Relaxed surfaces of SrNiO3 (P63/mmc)

Miller indices refer to the conventional cell with roughly a = 5.4 Å, c = 8.9 Å. A slab's termination, or an adsorbate's site, needn't be the most stable one. Unless it was free, the lattice is the bulk crystal's, which may come from another functional.

A (10-12) slab (16 Ni, 48 O and 16 Sr atoms), relaxed in r2SCAN+U with the first 30 atoms held:
80
Lattice="5.4013 0 0 0 12.9639 0 0 0 28.3527" pbc="T T F"
Sr 0 10.016 12.018
O 2.701 9.904 12.125
Ni 2.701 8.053 12.224
Sr 0 6.213 12.557
O 2.701 6.213 12.557
O 0 12.695 12.557
Sr 2.701 12.695 12.557
Ni 2.701 4.372 12.891
O 2.701 2.521 12.989
Sr 0 2.409 13.097
O 1.485 8.385 13.583
O 3.916 8.385 13.583
Ni 2.701 9.729 13.97
O 1.35 4.525 14.176
O 4.051 4.525 14.176
O 1.35 11.007 14.176
O 4.051 11.007 14.176
Ni 0 12.285 14.382
O 1.216 0.665 14.77
O 4.186 0.665 14.77
Sr 2.701 6.641 15.256
O 0 6.529 15.363
Ni 0 4.678 15.462
O 0 2.837 15.795
Sr 2.701 2.837 15.795
Sr 0 9.319 15.795
O 2.701 9.319 15.795
Ni 0 0.997 16.129
O 0 12.11 16.228
Sr 2.701 11.997 16.335
O 5.384 4.561 7.558
Ni 5.384 6.216 7.63
O 3.697 11.26 7.998
O 1.191 7.218 8.394
O 4.187 7.252 8.37
Sr 2.702 0.417 8.918
O 5.321 0.399 8.852
Ni 5.126 11.421 9.006
O 2.723 3.078 9.292
Sr 2.677 9.419 9.266
Sr 0.018 2.954 9.427
O 0.066 9.684 9.39
Ni 5.389 7.815 9.639
Sr 2.697 5.756 9.921
O 1.199 11.773 10.221
O 4.138 11.836 10.454
Ni 0.022 0.157 10.703
O 1.465 1.332 10.93
O 1.327 7.71 10.945
O 4.022 7.737 10.912
O 4.126 1.487 11.043
Ni 2.715 2.722 11.089
O 1.46 4.061 11.477
O 3.927 4.093 11.487
O 1.205 4.961 16.837
O 4.173 5.019 16.843
O 3.965 1.289 17.341
Ni 0.018 6.336 17.262
O 4.237 7.78 17.443
O 1.247 1.207 17.521
O 1.532 7.462 17.454
Ni 2.749 8.887 17.647
O 1.449 10.168 17.889
O 3.907 10.272 18.094
Sr 5.384 3.258 18.469
Ni 2.685 1.256 18.739
O 2.676 3.235 18.754
Sr 2.721 5.844 18.953
O 5.392 5.953 19.048
O 2.858 12.402 18.957
Sr 5.379 12.664 19.183
Ni 2.435 10.632 19.302
Sr 0.032 8.612 19.451
O 2.645 8.781 19.512
O 3.94 1.633 20.042
O 1.484 1.614 20.092
O 1.039 10.771 20.348
Ni 2.71 2.893 20.511
O 2.012 4.488 21.097
O 3.437 4.466 21.096

A (10-10) slab (12 Ni, 36 O and 12 Sr atoms), relaxed in r2SCAN+U with the first 22 atoms held:
60
Lattice="5.4013 0 0 0 8.9745 0 0 0 29.4329" pbc="T T F"
O 1.216 6.731 12.378
O 4.186 6.731 12.378
Sr 0 2.244 13.08
Ni 0 5.521 13.08
Ni 0 7.941 13.08
O 2.701 2.244 13.235
O 1.35 0 13.859
O 4.051 0 13.859
O 1.35 4.487 13.859
O 4.051 4.487 13.859
O 0 6.731 14.483
Ni 2.701 1.034 14.639
Ni 2.701 3.454 14.639
Sr 2.701 6.731 14.639
O 1.485 2.244 15.341
O 3.916 2.244 15.341
Sr 0 0 16.198
O 2.701 0 16.198
Sr 0 4.487 16.198
O 2.701 4.487 16.198
O 1.485 6.731 17.055
O 3.916 6.731 17.055
O 3.727 6.731 7.941
Sr 2.611 2.244 8.517
O 5.293 2.244 8.522
Ni 2.615 5.508 8.654
Ni 2.615 7.954 8.654
O 1.111 4.546 8.835
O 1.111 8.916 8.835
O 3.76 0.197 9.353
O 3.76 4.29 9.353
Ni 5.368 1.016 9.889
Ni 5.368 3.471 9.889
O 2.369 6.731 9.938
Sr 5.258 6.731 9.987
O 1.273 2.244 10.549
O 4.237 2.244 10.73
O 0.141 4.544 11.46
O 0.141 8.917 11.46
Sr 2.688 0.075 11.649
Sr 2.688 4.412 11.649
Sr 2.672 2.244 17.695
Ni 2.686 5.491 17.736
Ni 2.686 7.97 17.736
O 5.273 2.244 17.868
O 1.365 0.147 18.391
O 1.365 4.34 18.391
O 4.018 4.615 18.694
O 4.018 8.847 18.694
O 2.384 6.731 19.244
Ni 5.387 1.019 19.341
Ni 5.387 3.468 19.341
Sr 5.309 6.731 19.364
O 1.217 2.244 19.992
O 4.154 2.244 20.062
O 3.039 6.731 20.485
Sr 2.665 0.259 20.698
Sr 2.665 4.228 20.698
O 0.117 4.583 20.791
O 0.117 8.879 20.791

A (11-23) slab (24 Ni, 72 O and 24 Sr atoms), relaxed in r2SCAN+U with the first 45 atoms held:
120
Lattice="9.3553 0 0 4.6776 12.0906 0 0 0 27.3361" pbc="T T F"
Ni 6.237 9.225 11.618
O 5.535 7.512 11.709
O 1.715 1.377 11.809
Sr 6.237 1.377 11.809
O 10.213 7.332 11.909
Ni 10.914 5.619 12.001
O 2.339 3.947 12.31
O 7.016 3.947 12.31
O 4.678 9.992 12.31
Sr 9.355 9.992 12.31
Ni 3.118 2.275 12.62
O 3.82 0.562 12.711
O 2.963 6.517 12.811
Sr 7.796 6.517 12.811
O 8.498 0.382 12.911
Ni 12.474 10.759 13.003
O 4.678 3.042 13.313
Sr 9.355 3.042 13.313
O 7.016 9.087 13.313
O 11.694 9.087 13.313
Ni 10.914 7.415 13.622
O 10.213 5.703 13.714
Sr 6.237 11.658 13.814
O 11.07 11.658 13.814
O 5.535 5.522 13.914
Ni 6.237 3.809 14.005
O 2.339 2.137 14.315
O 7.016 2.137 14.315
Sr 4.678 8.183 14.315
O 9.355 8.183 14.315
Ni 7.796 0.465 14.625
O 13.176 10.843 14.716
Sr 3.118 4.707 14.816
O 7.641 4.707 14.816
O 8.498 10.663 14.916
Ni 7.796 8.95 15.007
Sr 4.678 1.232 15.317
O 9.355 1.232 15.317
O 7.016 7.278 15.317
O 11.694 7.278 15.317
Ni 6.237 5.606 15.627
O 5.535 3.893 15.718
O 6.392 9.848 15.818
Sr 10.914 9.848 15.818
O 10.213 3.712 15.918
O 3.823 5.098 7.109
O 10.306 10.688 7.834
Sr 6.243 5.24 8.024
O 11.524 7.378 8.024
O 2.595 0.119 8.129
Ni 11.15 9.092 8.107
O 3.81 4.162 8.201
O 9.241 1.493 8.435
O 7.207 7.464 8.36
Sr 4.596 1.493 8.541
Ni 3.1 5.926 8.594
Sr 7.84 9.924 8.838
O 8.465 3.988 8.868
O 12.419 10.145 8.923
Ni 7.827 2.206 9.046
O 6.754 0.703 9.265
O 2.272 0.825 9.297
O 4.734 6.473 9.459
Sr 9.333 6.709 9.578
Ni 10.93 11.005 9.564
O 6.291 3.282 9.717
O 10.264 9.163 9.681
Sr 1.41 3.171 9.893
O 5.559 9.125 9.893
Ni 6.273 7.426 9.963
O 9.214 11.643 10.139
O 2.2 5.608 10.183
Sr 4.631 11.739 10.203
O 7.126 5.808 10.413
Ni 7.737 4.09 10.581
O 8.406 2.355 10.74
O 7.687 8.374 10.848
O 3.83 2.199 10.872
Sr 12.577 8.341 10.867
Ni 3.113 0.459 10.978
O 6.865 10.944 11.11
O 11.592 11.009 11.333
O 9.36 4.744 11.351
Sr 4.692 4.849 11.427
Ni 1.54 2.013 16.027
O 4.683 6.469 16.207
O 2.233 0.287 16.396
O 7.11 0.332 16.443
Sr 9.44 6.461 16.376
Sr 7.862 2.867 16.652
O 8.527 9.047 16.709
Ni 7.817 10.771 16.68
O 2.949 2.862 16.865
O 3.728 8.867 16.873
Ni 3.082 7.074 17.062
O 2.435 5.361 17.159
O 9.293 11.745 17.335
Sr 4.695 11.529 17.439
O 6.64 5.564 17.516
O 0.831 2.06 17.733
Ni 1.566 3.779 17.735
Sr 6.121 8.15 17.766
O 11.02 7.917 17.85
O 9.132 4.567 18.004
Ni 6.285 0.075 18.12
O 5.656 1.861 18.319
Sr 4.509 4.599 18.379
O 11.331 10.398 18.429
O 7.165 10.623 18.394
Ni 12.495 8.959 18.559
Sr 3.047 1.102 18.672
O 3.875 7.238 18.697
Ni 7.794 5.396 18.874
O 8.246 7.083 18.892
Sr 9.238 9.237 18.999
O 7.649 0.696 19.103
O 4.549 9.731 19.17
O 2.481 3.514 19.255
Ni 7.034 2.326 19.387
O 6.847 4.035 19.658

A (10-10) slab (12 Ni, 36 O and 12 Sr atoms), relaxed in r2SCAN+U with the first 24 atoms held:
60
Lattice="5.4013 0 0 0 8.9745 0 0 0 29.4329" pbc="T T F"
O 0 0 12.378
Sr 2.701 0 12.378
O 0 4.487 12.378
Sr 2.701 4.487 12.378
O 1.216 6.731 13.235
O 4.186 6.731 13.235
Sr 0 2.244 13.937
Ni 0 5.521 13.937
Ni 0 7.941 13.937
O 2.701 2.244 14.092
O 1.35 0 14.716
O 4.051 0 14.716
O 1.35 4.487 14.716
O 4.051 4.487 14.716
O 0 6.731 15.341
Ni 2.701 1.034 15.496
Ni 2.701 3.454 15.496
Sr 2.701 6.731 15.496
O 1.485 2.244 16.198
O 3.916 2.244 16.198
Sr 0 0 17.055
O 2.701 0 17.055
Sr 0 4.487 17.055
O 2.701 4.487 17.055
O 2.701 4.352 7.818
Sr 0 4.797 7.989
O 1.497 6.696 8.64
O 3.904 6.696 8.64
Ni 2.701 5.454 9.253
O 0 2.301 9.373
Sr 2.701 2.309 9.384
Ni 2.701 7.868 9.387
O 1.443 0.125 9.907
O 3.958 0.125 9.907
O 1.333 4.536 10.146
O 4.069 4.536 10.146
Ni 0 0.996 10.738
Ni 0 3.427 10.827
O 2.701 6.794 10.791
Sr 0 6.758 10.853
O 1.217 2.206 11.499
O 4.184 2.206 11.499
O 1.483 6.693 17.934
O 3.918 6.693 17.934
O 0 2.307 18.642
Sr 2.701 2.271 18.58
Ni 2.701 7.915 18.606
Ni 2.701 5.483 18.695
O 1.368 0.048 19.287
O 4.033 0.048 19.287
O 1.257 4.612 19.526
O 4.144 4.612 19.526
Ni 0 3.381 20.046
Sr 0 6.796 20.048
O 2.701 6.788 20.06
Ni 0 0.967 20.18
O 1.203 2.209 20.793
O 4.198 2.209 20.793
Sr 2.701 0.31 21.444
O 0 8.839 21.615

A (10-11) slab (12 Ni, 36 O and 12 Sr atoms), relaxed in r2SCAN+U with the first 24 atoms held:
60
Lattice="5.4013 0 0 2.7006 10.1204 0 0 0 27.844" pbc="T T F"
Sr 2.701 1.817 11.848
O 5.401 1.817 11.848
O 4.051 6.877 11.848
O 6.752 6.877 11.848
Sr 2.701 9.227 12.194
O 5.401 9.155 12.331
Ni 5.401 7.434 13.017
O 1.216 3.411 13.645
O 4.186 3.411 13.645
Ni 5.401 2.013 13.708
O 1.35 0.736 13.922
O 4.051 0.736 13.922
Sr 2.701 5.796 13.922
O 5.401 5.796 13.922
Ni 5.401 9.58 14.136
O 4.186 8.182 14.199
O 6.617 8.182 14.199
Ni 5.401 4.159 14.827
O 5.401 2.437 15.513
Sr 2.701 2.365 15.65
O 1.35 4.715 15.996
O 4.051 4.715 15.996
Sr 2.701 9.776 15.996
O 5.401 9.776 15.996
O 4.397 9.021 8.026
O 5.496 1.013 8.168
Sr 2.716 1.126 8.196
Ni 2.995 9.495 8.983
O 1.364 2.869 9.554
O 1.505 5.485 9.563
O 3.917 5.474 9.562
O 3.882 2.701 9.673
Ni 2.689 4.111 9.696
Sr 5.417 7.581 9.723
O 2.559 7.893 9.732
Ni 5.382 1.616 9.937
O 4.234 0.147 10.008
O 1.271 0.294 10.153
Ni 2.716 6.312 10.659
O 2.705 4.534 11.43
Sr 5.406 4.509 11.509
Sr 5.412 7.062 16.278
O 2.714 6.943 16.476
Ni 2.726 5.27 17.227
O 3.949 1.199 17.698
O 1.483 1.274 17.859
Ni 5.382 9.989 17.867
Sr 5.417 3.765 18.009
O 4.069 8.685 17.997
O 6.749 8.67 17.954
O 2.564 3.602 18.124
Ni 2.703 7.438 18.347
O 3.95 6.034 18.385
O 6.884 6.038 18.384
Ni 2.958 2.031 18.923
Sr 5.408 0.178 19.618
O 2.781 0.28 19.682
Sr 5.42 7.549 19.808
O 4.365 2.489 19.871
O 2.686 7.84 20.138

A (10-12) slab (16 Ni, 48 O and 16 Sr atoms), relaxed in r2SCAN+U with the first 30 atoms held:
80
Lattice="5.4013 0 0 0 12.9639 0 0 0 28.3527" pbc="T T F"
Sr 2.701 6.641 12.018
O 0 6.529 12.125
Ni 0 4.678 12.224
O 0 2.837 12.557
Sr 2.701 2.837 12.557
Sr 0 9.319 12.557
O 2.701 9.319 12.557
Ni 0 0.997 12.891
O 0 12.11 12.989
Sr 2.701 11.997 13.097
O 1.216 5.009 13.583
O 4.186 5.009 13.583
Ni 0 6.353 13.97
O 1.35 1.149 14.176
O 4.051 1.149 14.176
O 1.35 7.631 14.176
O 4.051 7.631 14.176
Ni 2.701 8.909 14.382
O 1.485 10.254 14.77
O 3.916 10.254 14.77
Sr 0 3.265 15.256
O 2.701 3.153 15.363
Ni 2.701 1.302 15.462
O 0 5.944 15.795
Sr 2.701 5.944 15.795
Sr 0 12.425 15.795
O 2.701 12.425 15.795
Ni 2.701 10.585 16.129
O 2.701 8.734 16.228
Sr 0 8.622 16.335
O 2.681 1.165 7.342
Ni 2.704 2.741 7.845
O 1.045 7.871 8.004
O 1.525 4.088 8.228
O 3.914 4.049 8.293
O 2.641 9.857 8.847
Sr 0.031 10.027 8.914
Sr 5.377 5.979 9.127
Ni 2.44 8.002 9.054
O 5.398 12.701 9.298
O 2.867 6.237 9.398
Sr 2.722 12.764 9.466
O 2.663 2.437 9.623
Ni 2.684 4.408 9.616
Sr 5.377 2.427 9.906
O 3.911 8.374 10.267
O 1.452 8.456 10.466
Ni 2.742 9.745 10.709
O 1.215 4.503 10.793
O 4.201 10.888 10.906
O 1.484 11.134 10.926
O 3.948 4.382 11.024
Ni 0.013 12.309 11.091
O 1.205 0.707 11.516
O 4.174 0.663 11.512
O 1.473 1.636 16.841
O 3.906 1.591 16.837
Ni 2.714 2.954 17.262
O 1.248 10.881 17.329
O 4.184 4.129 17.427
O 1.501 4.375 17.446
Ni 0.042 5.518 17.643
O 3.915 10.76 17.56
O 4.153 6.807 17.886
O 1.21 6.889 18.086
Sr 2.677 12.836 18.447
Ni 5.384 10.855 18.737
O 5.364 12.826 18.729
Sr 0.022 2.499 18.887
O 0.167 9.026 18.954
O 2.698 2.562 19.055
Sr 2.677 9.284 19.226
Ni 5.141 7.261 19.299
Sr 2.732 5.236 19.439
O 5.341 5.406 19.506
O 1.214 11.214 20.06
O 4.226 11.175 20.125
O 3.746 7.392 20.349
Ni 0.004 12.522 20.508
O 5.382 1.134 21.01

A (10-12) slab (16 Ni, 48 O and 16 Sr atoms), relaxed in r2SCAN+U with the first 30 atoms held:
80
Lattice="5.4013 0 0 0 12.9639 0 0 0 28.5588" pbc="T T F"
Sr 2.701 6.641 12.224
O 0 6.529 12.331
Ni 0 4.678 12.43
O 0 2.837 12.763
Sr 2.701 2.837 12.763
Sr 0 9.319 12.763
O 2.701 9.319 12.763
Ni 0 0.997 13.097
O 0 12.11 13.196
Sr 2.701 11.997 13.303
O 1.216 5.009 13.789
O 4.186 5.009 13.789
Ni 0 6.353 14.176
O 1.35 1.149 14.382
O 4.051 1.149 14.382
O 1.35 7.631 14.382
O 4.051 7.631 14.382
Ni 2.701 8.909 14.589
O 1.485 10.254 14.976
O 3.916 10.254 14.976
Sr 0 3.265 15.462
O 2.701 3.153 15.569
Ni 2.701 1.302 15.668
O 0 5.944 16.002
Sr 2.701 5.944 16.002
Sr 0 12.425 16.002
O 2.701 12.425 16.002
Ni 2.701 10.585 16.335
O 2.701 8.734 16.434
Sr 0 8.622 16.541
O 3.927 1.446 7.376
O 1.549 1.177 7.727
Ni 5.327 0.731 8.011
Ni 2.703 2.561 8.12
O 1.021 7.812 8.208
O 1.467 3.877 8.504
O 3.902 3.91 8.495
O 2.611 9.787 9.051
Sr 5.366 9.878 9.125
Sr 5.384 5.869 9.242
Ni 2.427 7.928 9.25
O 2.863 6.162 9.414
O 5.314 12.531 9.362
Sr 2.63 12.72 9.743
Ni 2.685 4.334 9.801
O 2.704 2.416 9.964
Sr 5.38 2.557 10.249
O 3.896 8.344 10.51
O 1.452 8.367 10.675
Ni 2.709 9.681 10.929
O 1.265 4.595 11.032
O 1.279 10.971 11.042
O 3.977 11.051 11.041
O 3.97 4.446 11.206
Ni 5.382 12.268 11.33
O 1.206 0.649 11.687
O 4.17 0.67 11.709
O 3.9 1.595 17.019
O 1.483 1.651 17.021
Ni 2.725 2.962 17.467
O 4.233 4.072 17.636
O 1.521 4.378 17.628
O 4.036 10.642 17.62
O 1.327 10.688 17.587
Ni 0.046 5.509 17.877
O 4.148 6.776 18.124
O 1.195 6.896 18.311
O 5.38 12.84 18.583
Sr 2.688 12.819 18.667
Ni 5.382 11.073 18.945
Sr 0.021 2.373 18.984
O 2.697 2.541 19.271
O 0.057 9.005 19.372
Ni 5.128 7.265 19.545
Sr 2.68 9.271 19.466
Sr 2.723 5.226 19.651
O 5.361 5.34 19.717
O 1.281 11.255 20.127
O 4.097 11.252 20.141
O 3.731 7.315 20.601

A (10-12) slab (16 Ni, 48 O and 16 Sr atoms), relaxed in r2SCAN+U with the first 30 atoms held:
80
Lattice="5.4013 0 0 0 12.9639 0 0 0 28.5588" pbc="T T F"
Sr 2.701 6.641 12.224
O 0 6.529 12.331
Ni 0 4.678 12.43
O 0 2.837 12.763
Sr 2.701 2.837 12.763
Sr 0 9.319 12.763
O 2.701 9.319 12.763
Ni 0 0.997 13.097
O 0 12.11 13.196
Sr 2.701 11.997 13.303
O 1.216 5.009 13.789
O 4.186 5.009 13.789
Ni 0 6.353 14.176
O 1.35 1.149 14.382
O 4.051 1.149 14.382
O 1.35 7.631 14.382
O 4.051 7.631 14.382
Ni 2.701 8.909 14.589
O 1.485 10.254 14.976
O 3.916 10.254 14.976
Sr 0 3.265 15.462
O 2.701 3.153 15.569
Ni 2.701 1.302 15.668
O 0 5.944 16.002
Sr 2.701 5.944 16.002
Sr 0 12.425 16.002
O 2.701 12.425 16.002
Ni 2.701 10.585 16.335
O 2.701 8.734 16.434
Sr 0 8.622 16.541
O 1.521 1.249 7.584
O 3.8 1.196 7.627
Ni 5.377 0.714 8.011
Ni 2.679 2.545 8.145
O 1.029 7.804 8.205
O 1.483 3.894 8.48
O 3.914 3.854 8.525
O 2.617 9.784 9.048
Sr 5.383 9.871 9.122
Sr 5.381 5.863 9.224
Ni 2.434 7.924 9.252
O 0.001 12.529 9.337
O 2.875 6.153 9.41
Sr 2.669 12.713 9.715
Ni 2.68 4.329 9.808
O 2.645 2.4 9.992
Sr 5.371 2.552 10.257
O 3.898 8.337 10.507
O 1.454 8.37 10.677
Ni 2.714 9.682 10.929
O 1.246 4.612 11.009
O 1.31 10.994 11.046
O 4.016 11.032 11.006
O 3.952 4.436 11.22
Ni 5.391 12.272 11.341
O 1.21 0.652 11.697
O 4.172 0.663 11.702
O 3.899 1.593 17.02
O 1.481 1.652 17.022
Ni 2.725 2.962 17.468
O 4.237 4.069 17.638
O 1.524 4.381 17.628
O 1.328 10.695 17.583
O 4.048 10.653 17.603
Ni 0.046 5.51 17.878
O 4.147 6.775 18.123
O 1.194 6.898 18.311
O 5.381 12.837 18.609
Sr 2.685 12.808 18.666
Sr 0.019 2.367 18.988
Ni 5.372 11.068 18.976
O 2.695 2.542 19.272
O 0.052 9.012 19.365
Sr 2.674 9.267 19.436
Ni 5.127 7.267 19.544
Sr 2.723 5.227 19.653
O 5.36 5.346 19.718
O 1.288 11.243 20.126
O 4.067 11.254 20.134
O 3.727 7.321 20.597

A (10-13) slab (20 Ni, 60 O and 20 Sr atoms), relaxed in r2SCAN+U with the first 42 atoms held:
100
Lattice="5.4013 0 0 2.7006 16.6572 0 0 0 29.4292" pbc="T T F"
O 5.401 4.6 11.942
Ni 5.401 10.437 12.099
O 4.186 11.68 12.74
O 6.617 11.68 12.74
O 2.701 7.253 12.909
Sr 5.401 7.253 12.909
O 4.051 15.581 12.909
O 6.752 15.581 12.909
O 1.216 2.826 13.077
O 4.186 2.826 13.077
Ni 5.401 4.069 13.718
O 5.401 9.906 13.875
Sr 2.701 9.775 13.959
Ni 5.401 11.741 14.138
O 1.35 5.282 14.169
O 4.051 5.282 14.169
Sr 2.701 13.611 14.169
O 5.401 13.611 14.169
Ni 5.401 15.482 14.199
Sr 5.401 0.79 14.379
O 2.701 0.659 14.462
Ni 2.701 6.496 14.619
O 1.485 7.739 15.261
O 3.916 7.739 15.261
Sr 2.701 3.312 15.429
O 5.401 3.312 15.429
O 4.051 11.641 15.429
O 6.752 11.641 15.429
O 4.186 15.542 15.597
O 6.617 15.542 15.597
Ni 2.701 0.128 16.238
O 2.701 5.965 16.395
Sr 5.401 5.835 16.479
O 1.35 1.342 16.689
O 4.051 1.342 16.689
Ni 2.701 7.8 16.658
O 2.701 9.67 16.689
Sr 5.401 9.67 16.689
Ni 2.701 11.541 16.719
Sr 5.401 13.506 16.899
O 2.701 13.375 16.983
Ni 5.401 2.555 17.139
O 1.223 2.997 8.076
O 4.41 6.87 8.112
O 2.714 12.812 8.78
O 2.812 4.909 8.863
Sr 5.45 1.041 8.991
O 2.703 1.213 9.092
Sr 5.533 4.921 9.101
Ni 3.003 6.68 9.15
Ni 2.572 2.971 9.193
O 2.774 8.605 9.418
Sr 5.408 8.697 9.477
Ni 2.69 14.26 9.567
O 4.302 2.983 10.165
O 3.87 15.548 10.151
O 6.921 15.557 10.165
O 1.526 6.745 10.432
O 5.398 11.17 10.41
O 3.983 6.815 10.647
Sr 2.693 11.097 10.589
O 1.645 2.983 10.698
Ni 2.687 8.012 11.164
O 2.695 13.754 11.303
O 5.43 0.868 11.504
Sr 5.397 13.7 11.523
Sr 2.738 0.864 11.61
Ni 5.411 2.795 11.645
O 6.66 9.119 11.647
Ni 2.701 15.66 11.579
O 3.984 9.241 11.766
Sr 2.744 4.824 11.939
O 1.259 3.802 17.625
O 4.209 3.774 17.832
O 4.117 7.866 17.915
Sr 2.673 15.997 17.928
O 5.123 16.004 17.948
O 1.429 7.732 18.048
O 3.937 11.612 18.127
O 6.893 11.562 18.096
Ni 2.723 12.801 18.829
O 5.536 2.1 18.935
Sr 2.779 1.926 18.954
Ni 5.69 3.941 19.106
O 5.227 5.728 19.1
Ni 5.403 7.553 19.27
Sr 2.715 5.955 19.415
Sr 2.688 9.551 19.362
O 6.591 13.772 19.434
O 3.965 14.123 19.409
Ni 5.561 15.173 19.449
O 5.411 9.491 19.697
O 6.526 16.479 19.949
O 1.681 3.884 20.156
O 2.683 11.906 20.405
Sr 5.27 12 20.484
O 4.185 7.613 20.643
O 6.575 7.577 20.676
Ni 5.385 8.791 21.365
O 5.354 10.201 22.222

A (20-23) slab (24 Ni, 72 O and 24 Sr atoms), relaxed in r2SCAN+U with the first 45 atoms held:
120
Lattice="5.4013 0 0 2.7006 22.7835 0 0 0 26.3405" pbc="T T F"
Ni 5.401 15.247 11.27
Sr 2.701 7.877 11.446
O 4.186 19.317 11.385
O 6.617 19.317 11.385
Ni 5.401 0.508 11.622
O 5.401 7.782 11.569
O 2.701 10.605 11.6
Sr 5.401 10.605 11.6
O 5.401 13.429 11.631
Ni 5.401 20.703 11.577
O 4.051 21.997 11.6
O 6.752 21.997 11.6
O 1.216 1.894 11.815
O 4.186 1.894 11.815
Sr 2.701 13.333 11.753
Ni 5.401 5.964 11.929
Sr 2.701 4.189 12.521
O 5.401 4.189 12.521
O 4.051 15.581 12.521
O 6.752 15.581 12.521
Ni 5.401 2.415 13.113
O 1.216 6.485 13.228
O 4.186 6.485 13.228
Sr 5.401 17.829 13.289
Ni 5.401 7.87 13.42
O 1.35 9.165 13.442
O 4.051 9.165 13.442
O 2.701 17.733 13.411
Sr 2.701 20.556 13.442
O 5.401 20.556 13.442
O 5.401 0.597 13.473
Ni 2.701 10.459 13.465
Sr 2.701 0.501 13.596
O 1.485 11.845 13.657
O 3.916 11.845 13.657
Ni 2.701 15.915 13.772
O 1.35 2.749 14.364
O 4.051 2.749 14.364
O 2.701 14.14 14.364
Sr 5.401 14.14 14.364
Ni 2.701 12.366 14.955
Sr 5.401 4.996 15.131
O 3.916 16.436 15.07
O 6.886 16.436 15.07
O 2.701 4.901 15.254
O 3.39 22.104 7.348
O 7.413 22.104 7.348
O 2.701 10.538 7.805
O 5.401 13.432 7.879
Ni 5.401 0.915 7.997
Sr 5.401 10.926 8.003
O 1.45 1.96 8.095
O 3.951 1.96 8.095
O 2.701 15.993 8.061
Ni 2.701 3.272 8.191
O 1.483 4.658 8.187
O 3.918 4.658 8.187
Sr 2.701 13.66 8.189
Sr 5.401 16.369 8.17
Ni 2.701 8.75 8.307
O 2.701 6.995 8.449
O 4.125 18.443 8.831
O 6.678 18.443 8.831
Sr 5.401 6.842 8.872
Ni 2.701 5.329 9.379
O 1.365 9.281 9.473
O 4.036 9.281 9.473
Sr 2.701 20.458 9.457
O 5.401 0.289 9.69
Ni 2.701 10.688 9.689
Ni 5.401 13.344 9.736
O 5.401 20.631 9.728
Sr 2.701 0.453 9.805
O 4.048 11.994 9.757
O 6.755 11.994 9.757
Sr 5.401 3.407 9.951
O 2.701 3.568 9.953
O 4.195 14.721 9.958
O 6.608 14.721 9.958
Ni 5.401 18.794 10.048
Sr 2.701 16.996 10.537
O 1.348 5.786 10.62
O 4.054 5.786 10.62
O 5.401 16.995 10.631
O 5.401 7.901 15.341
Sr 5.401 10.432 15.253
O 2.701 10.511 15.324
Ni 2.701 17.826 15.31
O 4.071 19.065 15.309
O 6.731 19.065 15.309
Ni 5.401 20.43 15.332
Sr 2.701 7.814 15.458
O 4.167 21.748 15.461
O 6.635 21.748 15.461
Ni 2.701 3.04 15.683
O 2.701 1.249 16.036
O 3.979 12.61 16.391
O 6.824 12.61 16.391
Sr 5.401 1.514 16.455
Sr 2.701 15.015 16.765
Sr 5.401 17.59 16.843
O 1.499 3.661 16.913
O 3.903 3.661 16.913
Ni 5.401 22.365 16.9
Ni 2.701 5.044 17.015
Ni 5.401 7.504 17.143
O 5.401 14.894 17.096
O 1.417 6.374 17.171
O 3.984 6.374 17.171
O 2.701 17.619 17.169
Sr 2.701 20.489 17.162
O 5.401 20.477 17.175
O 1.192 8.939 17.485
O 4.21 8.939 17.485
Ni 5.401 13.161 17.455
Sr 2.701 10.97 17.76
O 3.983 22.617 17.847
O 6.82 22.617 17.847
Ni 5.401 10.01 18.218
O 5.401 11.71 18.601
